Relaxed point defects in Pm2Cd3F12 (P-3)

Each is one defect in a periodic cell, named by the atoms that it adds and removes. Nearby atoms may have rearranged, and its site needn't be the most stable one. Unless it was free, the lattice is the bulk crystal's, which may come from another functional.

One interstitial H atom (Cd27F108HPm18, charge +1), loosely relaxed in r2SCAN+rVV10:
154
Lattice="10.2269 5.9045 0 0 11.809 0 0 0 16.0681" pbc="T T T"
F 2.684 3.495 0.488
F 5.854 6.483 0.487
F 1.68 7.734 0.487
F 8.455 7.716 0.465
F 6.081 9.387 0.482
F 2.454 12.435 0.466
F 9.277 12.384 0.481
F 5.085 13.654 0.481
F 9.538 15.274 0.464
F 10.224 5.903 1.127
F 6.814 11.809 1.333
F 3.405 5.904 1.425
F 10.198 9.839 1.705
F 3.418 9.863 1.706
F 6.829 15.723 1.705
Pm 4.524 3.861 1.827
Pm 1.076 5.959 1.829
Pm 4.618 7.892 1.827
Pm 7.908 9.777 1.813
Pm 4.509 11.881 1.813
Pm 8.031 13.772 1.814
Pm 1.258 2.039 1.85
Pm 7.828 5.975 1.854
Pm 1.13 9.696 1.851
F 6.815 7.895 2.599
F 3.426 13.767 2.6
F 10.205 13.764 2.599
F 2.233 4.116 2.85
F 5.541 5.783 2.849
F 9.333 7.639 2.821
F 2.444 7.814 2.849
F 1.948 11.715 2.821
F 9.166 16.07 2.821
F 5.68 10.074 2.86
F 8.885 11.694 2.86
F 5.88 13.658 2.861
F 7.991 9.733 4.243
F 4.429 11.827 4.244
F 8.026 13.863 4.245
F 1.194 2.036 4.29
F 4.539 3.883 4.259
F 1.088 5.934 4.26
F 7.862 5.919 4.29
F 4.592 7.895 4.26
F 1.164 9.756 4.289
Cd 2.283 3.937 5.094
Cd 5.672 5.915 5.092
Cd 2.263 7.86 5.093
Cd 9.082 7.859 5.059
Cd 5.694 9.817 5.075
Cd 2.261 11.82 5.06
Cd 9.1 11.833 5.074
Cd 5.652 13.775 5.075
Cd 9.102 15.745 5.058
F 10.224 5.904 5.718
F 6.814 11.808 5.694
F 3.414 1.973 5.817
F 6.801 3.927 5.76
F 3.406 5.904 5.756
F -0.001 7.866 5.817
F 6.81 7.876 5.816
F 3.42 9.831 5.76
F 10.224 9.856 5.76
F 5.672 5.89 7.349
F 9.111 7.861 7.321
F 5.676 9.861 7.333
F 2.25 11.794 7.321
F 9.068 11.796 7.331
F 5.698 13.765 7.333
F 9.083 15.769 7.32
F 2.261 3.949 7.35
F 2.285 7.872 7.351
Cd 6.821 3.937 8.019
Cd 10.224 5.904 8.037
Cd 3.401 9.844 8.019
Cd 10.222 9.834 8.019
Cd 6.815 11.808 8.016
Cd 3.399 1.966 8.059
Cd 3.406 5.904 8.059
Cd 6.82 7.866 8.058
Cd 10.226 13.783 8.058
F 4.524 3.941 8.746
F 1.146 5.917 8.747
F 4.547 7.853 8.746
F 7.938 9.837 8.727
F 4.545 11.822 8.729
F 7.962 13.766 8.728
F 1.138 1.944 8.756
F 7.97 5.919 8.756
F 1.111 9.849 8.755
F 3.417 1.972 10.321
F 6.805 7.88 10.32
F 3.409 9.837 10.263
F 10.221 9.844 10.262
F 6.815 11.808 10.317
F 10.223 13.766 10.32
F 6.811 15.74 10.263
F 3.406 5.903 10.376
F 10.225 5.904 10.356
Cd 1.119 1.969 11.014
Cd 4.569 3.937 11.002
Cd 1.122 5.88 11.002
Cd 7.958 5.892 11.014
Cd 4.528 7.893 11.002
Cd 1.14 9.851 11.015
Cd 7.958 9.852 10.982
Cd 4.549 11.796 10.982
Cd 7.938 13.777 10.983
F 2.196 3.858 11.832
F 5.784 5.882 11.83
F 9.064 7.949 11.793
F 2.237 7.972 11.832
F 5.628 9.82 11.815
F 2.349 11.787 11.793
F 9.131 11.777 11.814
F 5.684 13.828 11.816
F 9.03 15.689 11.792
F 4.344 4.038 13.218
F 1.32 6.023 13.22
F 4.552 7.649 13.219
F 7.777 9.892 13.222
F 4.674 11.932 13.224
F 7.994 13.599 13.223
F 1.067 1.655 13.258
F 8.249 6.003 13.261
F 0.896 10.049 13.26
F 0.014 3.947 13.476
F 6.796 3.945 13.475
F 3.407 9.819 13.476
Pm 9.088 8.021 14.231
Pm 5.603 9.818 14.25
Pm 2.396 11.736 14.232
Pm 9.141 11.752 14.249
Pm 8.96 15.667 14.229
Pm 2.191 3.939 14.263
Pm 5.714 5.833 14.262
Pm 2.312 7.939 14.263
Pm 5.701 13.852 14.25
F 3.395 1.987 14.38
F 0.019 7.871 14.383
F 6.804 7.852 14.383
F 6.815 11.808 14.638
F 3.405 5.904 14.724
F 10.222 5.902 14.93
F 0.68 2.433 15.615
F 5.141 4.063 15.596
F 0.943 5.321 15.597
F 7.774 5.277 15.617
F 4.133 8.328 15.597
F 1.765 10 15.617
F 8.537 9.978 15.585
F 4.369 11.231 15.585
F 7.538 14.216 15.586
H 0.004 11.809 16.066

One interstitial H atom (Cd27F108HPm18, charge -1), loosely relaxed in r2SCAN+rVV10:
154
Lattice="10.2269 5.9045 0 0 11.809 0 0 0 16.0681" pbc="T T T"
F 8.532 7.749 0.449
F 2.487 12.378 0.445
F 2.671 3.489 0.469
F 5.878 6.464 0.463
F 1.674 7.732 0.457
F 6.055 9.405 0.455
F 9.266 12.359 0.456
F 5.092 13.657 0.47
F 9.493 15.264 0.452
F 0.019 11.751 1.211
F 3.416 5.901 1.304
F 6.815 11.819 1.298
F 0.017 3.9 1.676
F 3.43 9.828 1.675
Pm 7.93 9.78 1.731
F 6.816 15.734 1.671
Pm 1.217 1.931 1.779
Pm 4.51 3.851 1.804
Pm 7.937 5.948 1.775
Pm 1.098 5.953 1.797
Pm 4.642 7.87 1.803
Pm 1.112 9.752 1.779
Pm 4.513 11.863 1.797
Pm 8.036 13.774 1.812
F 0.015 7.861 2.538
F 6.849 7.85 2.491
F 3.405 13.766 2.545
F 2.302 4.182 2.838
F 5.459 5.785 2.836
F 9.369 7.54 2.818
F 2.484 7.744 2.822
F 2.032 11.684 2.798
F 8.903 11.71 2.813
F 9.101 15.952 2.81
F 5.755 10.072 2.859
F 5.878 13.661 2.859
F 8.258 9.59 3.941
F 4.371 11.733 4.15
F 1.219 2.035 4.208
F 1.075 5.939 4.239
F 7.848 5.883 4.214
F 4.612 7.956 4.24
F 1.148 9.763 4.207
F 8.056 13.775 4.246
F 4.578 3.845 4.27
Cd 2.261 7.879 5.043
Cd 9.083 7.862 5.033
Cd 2.254 11.833 5.027
Cd 9.093 15.723 5.034
Cd 2.298 3.93 5.055
Cd 5.69 5.932 5.052
Cd 5.678 9.855 5.107
Cd 9.139 11.768 5.062
Cd 5.635 13.8 5.136
F 3.415 5.927 5.715
F 10.209 5.911 5.65
F 3.368 9.842 5.746
F 3.36 1.97 5.806
F 0.079 3.917 5.753
F 6.83 3.945 5.752
F 0.026 7.906 5.777
F 6.82 7.856 5.764
H 6.173 12.3 6.016
F 7.575 10.535 6.077
F 2.264 3.992 7.321
F 5.674 5.936 7.305
F 2.281 7.895 7.319
F 9.104 7.874 7.302
F 2.195 11.815 7.292
F 9.096 15.822 7.298
F 5.53 9.779 7.411
F 9.219 11.907 7.377
F 5.577 14.026 7.612
Cd 6.791 11.853 7.864
Cd 6.819 4.02 8.026
Cd 10.208 5.945 7.991
Cd 3.388 5.955 8.048
Cd 0.011 7.924 8.041
Cd 6.806 7.937 8.021
Cd 3.356 9.871 8.015
Cd 10.188 9.891 7.988
Cd 3.368 2.025 8.061
F 1.123 1.994 8.723
F 7.949 5.966 8.735
F 1.102 9.869 8.74
F 7.937 9.866 8.742
F 4.477 11.844 8.709
F 7.984 13.827 8.703
F 4.44 4.112 8.827
F 1.187 5.945 8.774
F 4.522 7.826 8.775
F 10.218 9.858 10.245
F 6.799 11.838 10.213
F 3.392 1.996 10.33
F 6.817 3.968 10.274
F 10.22 5.926 10.3
F 6.808 7.898 10.314
F 3.392 9.848 10.264
F 10.22 13.795 10.323
F 3.378 5.962 10.433
Cd 7.922 13.795 10.95
Cd 1.113 2.001 10.979
Cd 4.555 3.972 11.017
Cd 1.119 5.903 11.002
Cd 7.946 5.919 10.989
Cd 4.522 7.908 11.004
Cd 1.135 9.865 10.998
Cd 7.945 9.879 10.964
Cd 4.545 11.82 10.953
F 2.203 3.918 11.816
F 5.741 5.89 11.816
F 9.092 7.939 11.781
F 2.25 7.971 11.829
F 5.62 9.854 11.789
F 2.314 11.78 11.785
F 9.113 11.782 11.786
F 5.692 13.843 11.788
F 9.033 15.742 11.79
F 1.184 1.783 13.197
F 4.356 3.991 13.224
F 1.263 6.046 13.22
F 8.086 6.046 13.211
F 4.597 7.699 13.218
F 0.946 9.902 13.221
F 7.761 9.892 13.185
F 4.679 11.956 13.19
F 7.999 13.601 13.189
F -0.001 3.943 13.473
F 6.809 3.94 13.493
F 3.409 9.847 13.487
Pm 2.189 3.92 14.242
Pm 5.732 5.848 14.245
Pm 2.297 7.957 14.241
Pm 9.122 7.951 14.217
Pm 5.596 9.827 14.226
Pm 2.328 11.751 14.23
Pm 9.146 11.758 14.221
Pm 5.702 13.856 14.24
Pm 9.005 15.723 14.23
F 3.406 1.973 14.421
F 6.822 7.88 14.43
F 10.224 13.778 14.421
F 3.403 5.907 14.604
F 10.224 5.905 14.587
F 6.822 11.809 14.594
F 8.55 9.968 15.522
F 0.732 2.402 15.555
F 5.132 4.077 15.58
F 0.952 5.311 15.577
F 7.778 5.315 15.563
F 4.131 8.299 15.577
F 1.75 9.974 15.571
F 4.383 11.236 15.557
F 7.534 14.207 15.571

One interstitial H atom (Cd27F108HPm18, charge +1), loosely relaxed in HSE06:
154
Lattice="10.2269 5.9045 0 0 11.809 0 0 0 16.0681" pbc="T T T"
H 10.221 5.903 0.001
F 2.697 3.493 0.478
F 5.848 6.496 0.477
F 1.673 7.722 0.477
F 8.447 7.707 0.452
F 6.096 9.385 0.467
F 2.449 12.448 0.451
F 9.273 12.397 0.467
F 5.077 13.642 0.467
F 9.551 15.271 0.453
F 10.225 5.903 1.12
F 6.815 11.808 1.337
F 3.406 5.904 1.441
F 10.194 9.84 1.728
F 3.422 9.865 1.729
F 6.829 15.718 1.728
Pm 1.267 2.046 1.836
Pm 4.518 3.861 1.811
Pm 1.081 5.962 1.811
Pm 7.817 5.979 1.835
Pm 4.619 7.889 1.811
Pm 1.136 9.686 1.836
Pm 7.899 9.781 1.798
Pm 4.516 11.881 1.798
Pm 8.028 13.761 1.798
F 6.814 7.896 2.549
F 3.427 13.766 2.55
F 10.204 13.763 2.549
F 2.232 4.122 2.834
F 5.538 5.778 2.832
F 9.344 7.618 2.804
F 2.448 7.811 2.834
F 5.69 10.086 2.847
F 1.924 11.714 2.803
F 8.869 11.694 2.846
F 5.886 13.643 2.847
F 9.179 16.091 2.805
F 4.538 3.867 4.225
F 1.073 5.943 4.225
F 4.606 7.9 4.225
F 7.995 9.712 4.208
F 4.409 11.834 4.209
F 8.042 13.876 4.209
F 1.207 2.043 4.258
F 7.847 5.928 4.258
F 1.164 9.739 4.257
Cd 9.082 7.857 5.042
Cd 2.259 11.82 5.041
Cd 9.103 15.747 5.043
Cd 2.283 3.933 5.077
Cd 5.673 5.916 5.077
Cd 2.261 7.861 5.077
Cd 5.695 9.814 5.059
Cd 9.1 11.835 5.059
Cd 5.649 13.774 5.06
F 3.406 5.903 5.741
F 10.223 5.903 5.707
F 6.814 11.807 5.678
F 3.414 1.972 5.825
F 6.799 3.926 5.751
F 6.81 7.877 5.824
F 3.421 9.829 5.751
F 10.225 9.857 5.751
F 10.224 13.77 5.825
F 2.255 3.954 7.332
F 5.67 5.883 7.331
F 2.292 7.872 7.333
F 9.12 7.862 7.304
F 5.672 9.869 7.316
F 2.246 11.785 7.302
F 9.064 11.79 7.315
F 5.707 13.764 7.317
F 9.077 15.776 7.304
Cd 6.821 3.937 8.013
Cd 10.224 5.904 8.039
Cd 3.401 9.844 8.012
Cd 10.222 9.834 8.013
Cd 6.814 11.808 8.016
Cd 3.4 1.966 8.065
Cd 3.406 5.904 8.06
Cd 6.819 7.867 8.064
Cd 10.225 13.782 8.065
F 7.93 9.836 8.744
F 4.547 11.829 8.746
F 7.967 13.76 8.745
F 1.145 1.937 8.772
F 4.515 3.943 8.76
F 1.152 5.923 8.762
F 7.972 5.927 8.774
F 4.55 7.845 8.761
F 1.102 9.847 8.772
F 3.42 1.976 10.328
F 6.809 3.932 10.253
F 6.801 7.882 10.328
F 3.411 9.835 10.252
F 10.223 9.846 10.253
F 6.815 11.809 10.332
F 10.224 13.762 10.328
F 3.406 5.904 10.392
F 10.225 5.904 10.367
Cd 1.118 1.966 11.035
Cd 4.572 3.938 11.017
Cd 1.121 5.878 11.018
Cd 7.962 5.892 11.036
Cd 4.526 7.897 11.017
Cd 1.14 9.855 11.035
Cd 7.961 9.85 10.999
Cd 4.547 11.795 11
Cd 7.938 13.78 10.999
F 9.062 7.968 11.821
F 2.368 11.78 11.821
F 9.144 11.768 11.85
F 9.015 15.676 11.821
F 2.181 3.843 11.867
F 5.805 5.876 11.866
F 2.231 7.994 11.867
F 5.616 9.815 11.85
F 5.686 13.844 11.85
F 4.339 4.058 13.231
F 1.339 6.022 13.233
F 4.54 7.634 13.231
F 7.773 9.895 13.241
F 4.679 11.936 13.243
F 7.994 13.594 13.241
F 1.053 1.632 13.274
F 8.279 6.002 13.277
F 0.883 10.076 13.276
F 0.016 3.948 13.527
F 6.794 3.945 13.527
F 3.408 9.818 13.527
Pm 9.085 8.025 14.242
Pm 2.405 11.733 14.242
Pm 8.955 15.666 14.243
Pm 2.193 3.947 14.278
Pm 5.709 5.832 14.278
Pm 2.317 7.935 14.278
Pm 5.601 9.822 14.264
Pm 9.143 11.75 14.264
Pm 5.701 13.852 14.264
F 3.393 1.992 14.359
F 0.023 7.871 14.361
F 6.8 7.85 14.36
F 6.816 11.809 14.625
F 3.406 5.905 14.723
F 10.224 5.904 14.943
F 0.667 2.439 15.629
F 5.147 4.075 15.611
F 0.95 5.308 15.613
F 7.776 5.262 15.631
F 4.12 8.327 15.611
F 1.775 10.01 15.631
F 8.546 9.99 15.598
F 4.374 11.217 15.598
F 7.524 14.217 15.598

One interstitial H atom (Cd27F108HPm18, charge -1), relaxed in HSE06:
154
Lattice="10.2269 5.9045 0 0 11.809 0 0 0 16.0681" pbc="T T T"
F 5.869 6.481 0.447
F 1.666 7.724 0.446
F 8.522 7.741 0.438
F 6.067 9.405 0.44
F 2.48 12.389 0.434
F 9.257 12.373 0.438
F 9.506 15.261 0.437
F 2.687 3.485 0.457
F 5.083 13.647 0.457
F 0.02 11.745 1.202
F 3.411 5.902 1.302
F 6.815 11.821 1.299
F 0.012 3.898 1.704
F 3.432 9.837 1.713
Pm 7.922 9.788 1.719
F 6.817 15.737 1.701
Pm 1.212 1.924 1.767
Pm 4.506 3.854 1.793
Pm 1.098 5.953 1.785
Pm 7.943 5.954 1.765
Pm 4.638 7.861 1.786
Pm 1.105 9.754 1.768
Pm 4.524 11.869 1.791
Pm 8.038 13.769 1.798
F 6.844 7.852 2.448
F 0.014 7.861 2.49
F 3.406 13.764 2.5
F 2.314 4.199 2.834
F 5.435 5.786 2.827
F 9.39 7.505 2.81
F 2.487 7.732 2.814
F 2.011 11.691 2.792
F 8.886 11.711 2.805
F 5.889 13.647 2.848
F 9.108 15.965 2.804
F 5.77 10.095 2.856
F 8.241 9.564 3.922
F 1.24 2.039 4.198
F 1.054 5.946 4.218
F 7.834 5.889 4.198
F 4.625 7.959 4.21
F 1.149 9.748 4.192
F 4.375 11.76 4.152
F 8.079 13.779 4.233
F 4.579 3.817 4.253
Cd 2.303 3.921 5.048
Cd 5.688 5.923 5.035
Cd 2.255 7.879 5.03
Cd 9.083 7.86 5.019
Cd 2.258 11.835 5.019
Cd 9.097 15.721 5.027
Cd 5.672 9.844 5.083
Cd 9.137 11.774 5.05
Cd 5.65 13.792 5.126
F 0.075 3.923 5.749
F 3.412 5.924 5.7
F 10.211 5.913 5.665
F 3.37 9.843 5.733
F 6.836 15.744 5.747
F 3.375 1.965 5.827
F 0.027 7.91 5.798
F 6.817 7.85 5.773
F 7.542 10.577 6.03
H 6.217 12.328 6.02
F 2.262 3.989 7.312
F 5.674 5.912 7.286
F 2.29 7.894 7.305
F 9.115 7.874 7.289
F 2.189 11.801 7.284
F 9.094 15.827 7.293
F 5.516 9.775 7.392
F 9.224 11.902 7.375
F 5.567 14.043 7.597
Cd 6.776 11.866 7.852
Cd 6.823 4.018 8.021
Cd 3.391 5.948 8.047
Cd 10.211 5.941 8.001
Cd 6.802 7.937 8.017
Cd 3.351 9.871 8.006
Cd 10.186 9.888 7.984
Cd 3.374 2.032 8.075
Cd 0.007 7.912 8.053
F 1.136 1.982 8.743
F 7.951 5.969 8.745
F 7.925 9.867 8.735
F 4.471 11.85 8.724
F 7.984 13.82 8.719
F 1.201 5.951 8.79
F 4.532 7.8 8.786
F 1.096 9.856 8.758
F 4.424 4.118 8.855
F 3.393 9.843 10.245
F 10.219 9.857 10.229
F 6.795 11.843 10.215
F 3.392 1.995 10.344
F 6.817 3.97 10.259
F 10.221 5.925 10.312
F 6.81 7.898 10.307
F 10.218 13.794 10.334
F 3.376 5.966 10.451
Cd 1.113 2.004 10.995
Cd 4.553 3.978 11.037
Cd 1.123 5.903 11.017
Cd 7.945 5.919 11.001
Cd 4.521 7.907 11.013
Cd 1.138 9.863 11.014
Cd 7.944 9.879 10.966
Cd 4.545 11.819 10.966
Cd 7.919 13.798 10.964
F 2.19 3.914 11.839
F 5.754 5.881 11.84
F 9.092 7.952 11.8
F 5.609 9.849 11.795
F 2.325 11.768 11.808
F 9.122 11.771 11.796
F 5.693 13.857 11.81
F 9.024 15.741 11.812
F 2.253 7.985 11.854
F 1.18 1.774 13.205
F 4.353 3.996 13.235
F 1.263 6.05 13.228
F 8.093 6.051 13.218
F 4.598 7.696 13.224
F 0.94 9.91 13.23
F 7.752 9.901 13.186
F 4.688 11.956 13.198
F 8 13.592 13.196
F -0.001 3.941 13.507
F 6.811 3.939 13.528
F 3.41 9.847 13.521
Pm 9.122 7.954 14.229
Pm 5.597 9.83 14.233
Pm 2.327 11.749 14.24
Pm 9.144 11.754 14.226
Pm 9.003 15.729 14.24
Pm 2.185 3.921 14.255
Pm 5.734 5.847 14.258
Pm 2.298 7.958 14.251
Pm 5.707 13.855 14.25
F 3.407 1.971 14.395
F 6.821 7.881 14.407
F 10.222 13.781 14.394
F 3.403 5.909 14.606
F 10.225 5.907 14.586
F 6.821 11.809 14.602
F 8.563 9.979 15.531
F 0.719 2.407 15.564
F 5.142 4.089 15.593
F 0.956 5.298 15.588
F 7.784 5.303 15.576
F 4.11 8.308 15.589
F 1.755 9.984 15.58
F 4.385 11.221 15.568
F 7.519 14.212 15.58
